Relaxed crystal structures

TbCrTeO6 (P-31c), relaxed in r2SCAN+rVV10:
{"group": "P-31c", "cell": {"a": 5.113, "c": 9.729}, "sites": [["Tb", "2b", 0, 0, 0], ["Cr", "2c", "1/3", "2/3", 0.25], ["Te", "2d", "2/3", "1/3", 0.25], ["O", "12i", 0.0079, 0.3663, 0.6402]]}

BiCrO3 (Pnma), relaxed in r2SCAN+rVV10:
{"group": "Pnma", "cell": {"a": 5.539, "b": 7.711, "c": 5.389}, "sites": [["Bi", "4c", 0.047, 0.25, 0.4924], ["Cr", "4a", 0, 0, 0], ["O", "4c", 0.4783, 0.25, 0.5856], ["O", "8d", 0.204, 0.5415, 0.701]]}

RbCrF6 (R-3), relaxed in r2SCAN+rVV10:
{"group": "R-3", "cell": {"a": 7.334, "c": 7.321}, "sites": [["Rb", "3a", 0, 0, 0], ["Cr", "3b", 0, 0, 0.5], ["F", "18f", 0.0526, 0.2175, 0.6398]]}

Cr2WO6 (P42/mnm), relaxed in r2SCAN+rVV10:
{"group": "P4_2/mnm", "cell": {"a": 4.574, "c": 8.825}, "sites": [["Cr", "4e", 0, 0, 0.335], ["W", "2a", 0, 0, 0], ["O", "4f", 0.2996, 0.2996, 0], ["O", "8j", 0.3034, 0.3034, 0.3393]]}

K2CoCr4O14·2H2O (P-1), relaxed in r2SCAN+rVV10:
{"group": "P-1", "cell": {"a": 6.688, "b": 7.587, "c": 7.721, "alpha": 88.86, "beta": 80.94, "gamma": 64.05}, "sites": [["K", "2i", 0.2929, 0.2606, 0.3299], ["Co", "1a", 0, 0, 0], ["Cr", "2i", 0.2549, 0.7979, 0.3368], ["Cr", "2i", 0.2744, 0.4984, 0.842], ["O", "2i", 0.0283, 0.7887, 0.4284], ["O", "2i", 0.1568, 0.7207, 0.9304], ["O", "2i", 0.154, 0.4768, 0.6867], ["O", "2i", 0.2019, 0.9537, 0.1806], ["O", "2i", 0.2534, 0.0383, 0.8289], ["O", "2i", 0.2782, 0.3403, 0.9857], ["O", "2i", 0.3726, 0.86, 0.4729], ["O", "2i", 0.4427, 0.5584, 0.2477], ["H", "2i", 0.1962, 0.0875, 0.7203], ["H", "2i", 0.2681, 0.1467, 0.885]]}

PrCrTeO6 (P-31c), relaxed in r2SCAN+rVV10:
{"group": "P-31c", "cell": {"a": 5.153, "c": 10.249}, "sites": [["Pr", "2b", 0, 0, 0], ["Cr", "2c", "1/3", "2/3", 0.25], ["Te", "2d", "2/3", "1/3", 0.25], ["O", "12i", 0.0078, 0.3746, 0.6447]]}

MnCr2O4 (Fd-3m), relaxed in r2SCAN+rVV10:
{"group": "Fd-3m", "origin": 2, "cell": {"a": 8.389}, "sites": [["Mn", "8a", 0.125, 0.125, 0.125], ["Cr", "16d", 0.5, 0.5, 0.5], ["O", "32e", 0.2632, 0.2632, 0.2632]]}

LaCrO3 (Pnma), relaxed in r2SCAN+rVV10:
{"group": "Pnma", "cell": {"a": 5.465, "b": 7.736, "c": 5.5}, "sites": [["La", "4c", 0.0209, 0.25, 0.4956], ["Cr", "4a", 0, 0, 0], ["O", "4c", 0.4927, 0.25, 0.5661], ["O", "8d", 0.2248, 0.5351, 0.7251]]}

Cs2NaCrF6 (R-3m), relaxed in r2SCAN+rVV10:
{"group": "R-3m", "cell": {"a": 6.174, "c": 29.987}, "sites": [["Cs", "6c", 0, 0, 0.1277], ["Cs", "6c", 0, 0, 0.2824], ["Na", "6c", 0, 0, 0.4033], ["Cr", "3a", 0, 0, 0], ["Cr", "3b", 0, 0, 0.5], ["F", "18h", 0.1431, 0.8569, 0.4616], ["F", "18h", 0.1479, 0.8521, 0.0363]]}

ZnCr2O4 (Fd-3m), relaxed in r2SCAN+rVV10:
{"group": "Fd-3m", "origin": 2, "cell": {"a": 8.294}, "sites": [["Zn", "8a", 0.125, 0.125, 0.125], ["Cr", "16d", 0.5, 0.5, 0.5], ["O", "32e", 0.261, 0.261, 0.261]]}
